Relaxed crystal structures

RuRh4 (I4/m), relaxed in r2SCAN:
{"group": "I4/m", "cell": {"a": 6.003, "c": 3.792}, "sites": [["Ru", "2a", 0, 0, 0], ["Rh", "8h", 0.2018, 0.3977, 0]]}

Ru5Si3 (Pbam), relaxed in PBEsol:
{"group": "Pbam", "cell": {"a": 5.207, "b": 9.768, "c": 4.011}, "sites": [["Ru", "2a", 0, 0, 0], ["Ru", "4g", 0.1565, 0.2726, 0], ["Ru", "4h", 0.1661, 0.6095, 0.5], ["Si", "2c", 0, 0.5, 0], ["Si", "4h", 0.1333, 0.8638, 0.5]]}

Hf5Ru3 (P4/mmm), relaxed in r2SCAN:
{"group": "P4/mmm", "cell": {"a": 3.241, "c": 13.72}, "sites": [["Hf", "1a", 0, 0, 0], ["Hf", "2g", 0, 0, 0.2344], ["Hf", "2h", 0.5, 0.5, 0.3831], ["Ru", "1b", 0, 0, 0.5], ["Ru", "2h", 0.5, 0.5, 0.1168]]}

MoRu2 (C2/m), relaxed in r2SCAN:
{"group": "C2/m", "cell": {"a": 9.433, "b": 5.491, "c": 13.146, "beta": 89.84}, "sites": [["Mo", "4i", 0.3404, 0, 0.0961], ["Mo", "4i", 0.8399, 0, 0.0775], ["Ru", "8j", 0.0915, 0.2498, 0.0842], ["Mo", "4i", 0.3343, 0, 0.4184], ["Ru", "4i", 0.8331, 0, 0.4172], ["Ru", "8j", 0.0843, 0.2491, 0.4181], ["Mo", "4i", 0.3351, 0, 0.7414], ["Ru", "4i", 0.8323, 0, 0.7511], ["Ru", "8j", 0.0825, 0.2451, 0.7478]]}
